Relaxed point defects in HfPd (Pnma)

Each is one defect in a periodic cell, named by the atoms that it adds and removes. Nearby atoms may have rearranged, and its site needn't be the most stable one. Unless it was free, the lattice is the bulk crystal's, which may come from another functional.

One Hf vacancy (Hf23Pd24), relaxed in r2SCAN:
47
Lattice="-6.2275 -4.409 5.3904 -6.2275 4.409 -5.3904 0 0 -16.1713" pbc="T T T"
Pd -6.517 3.251 -19.699
Pd -9.309 1.118 -17.024
Pd -2.802 1.095 -17.034
Hf -7.352 3.263 -16.982
Hf -5.106 1.102 -15.358
Pd -6.52 3.309 -14.368
Pd -6.567 -1.053 -14.324
Hf -8.345 1.133 -14.342
Hf -1.933 1.119 -14.286
Hf -10.415 -1.126 -12.7
Hf -4.224 -1.025 -12.74
Pd -6.024 1.139 -12.645
Pd -9.062 1.105 -11.671
Pd -2.84 1.133 -11.675
Hf -7.318 -1.085 -11.557
Hf -7.329 3.328 -11.575
Hf -5.142 1.147 -10.026
Pd -9.601 -1.105 -9.943
Pd -3.448 -1.034 -9.949
Pd -6.49 -1.07 -8.965
Hf -8.239 1.084 -8.874
Hf -2.026 1.079 -8.916
Pd -6.532 3.31 -8.921
Pd -5.864 -3.317 -7.288
Hf -10.436 -1.068 -7.309
Hf -4.205 -1.066 -7.32
Pd -5.957 1.115 -7.238
Pd -2.822 1.089 -6.254
Hf -7.304 -1.13 -6.212
Pd -8.996 1.104 -6.211
Hf -7.288 3.319 -6.148
Hf -5.146 -3.314 -4.665
Hf -5.147 1.071 -4.604
Pd -9.582 -1.092 -4.542
Pd -3.393 -1.12 -4.545
Pd -6.506 -1.114 -3.555
Hf -2.02 1.116 -3.497
Hf -8.26 1.102 -3.352
Hf -4.181 -1.162 -1.892
Hf -10.439 -1.144 -1.937
Pd -5.974 -3.303 -1.83
Pd -5.839 1.056 -1.845
Hf -7.349 -1.054 -0.784
Hf -5.117 -3.29 0.837
Pd -9.652 -1.145 0.851
Pd -3.321 -1.096 0.862
Pd -5.93 -3.283 3.521

One Pd vacancy (Hf24Pd23, net moment 0.7 μB), relaxed in r2SCAN:
47
Lattice="-6.2275 -4.409 5.3904 -6.2275 4.409 -5.3904 0 0 -16.1713" pbc="T T T"
Pd -6.481 3.345 -19.671
Pd -9.025 1.112 -17.017
Pd -2.868 1.116 -17.017
Hf -7.311 3.388 -16.989
Hf -5.139 1.095 -15.385
Pd -6.508 -1.107 -14.327
Hf -8.236 1.115 -14.287
Pd -6.471 3.304 -14.339
Hf -1.994 1.106 -14.241
Hf -4.212 -1.115 -12.675
Hf -10.441 -1.035 -12.703
Pd -5.955 1.1 -12.598
Pd -2.869 1.098 -11.651
Hf -7.316 -1.12 -11.552
Pd -8.999 1.107 -11.64
Hf -7.322 3.348 -11.593
Hf -5.161 1.129 -9.952
Hf -5.129 -3.304 -9.941
Pd -9.642 -1.09 -9.935
Pd -3.417 -1.091 -9.935
Pd -6.496 -1.144 -8.887
Hf -8.277 1.105 -8.875
Hf -2.003 1.084 -8.913
Pd -6.542 3.332 -8.924
Hf -4.237 -1.171 -7.308
Hf -10.429 -1.1 -7.289
Pd -5.984 1.114 -7.226
Pd -2.886 1.09 -6.272
Hf -7.314 -1.197 -6.198
Pd -9.014 1.089 -6.23
Hf -7.316 3.331 -6.154
Hf -5.148 -3.302 -4.722
Hf -5.143 1.082 -4.607
Pd -9.618 -1.108 -4.532
Pd -3.396 -1.107 -4.545
Pd -6.491 -1.112 -3.55
Hf -8.236 1.089 -3.478
Hf -2.038 1.118 -3.491
Pd -5.904 -3.308 -1.882
Hf -10.451 -1.086 -1.898
Hf -4.194 -1.112 -1.901
Pd -5.941 1.095 -1.847
Hf -7.316 -1.135 -0.814
Hf -5.13 -3.314 0.791
Pd -9.626 -1.105 0.835
Pd -3.393 -1.11 0.856
Pd -5.958 -3.301 3.573
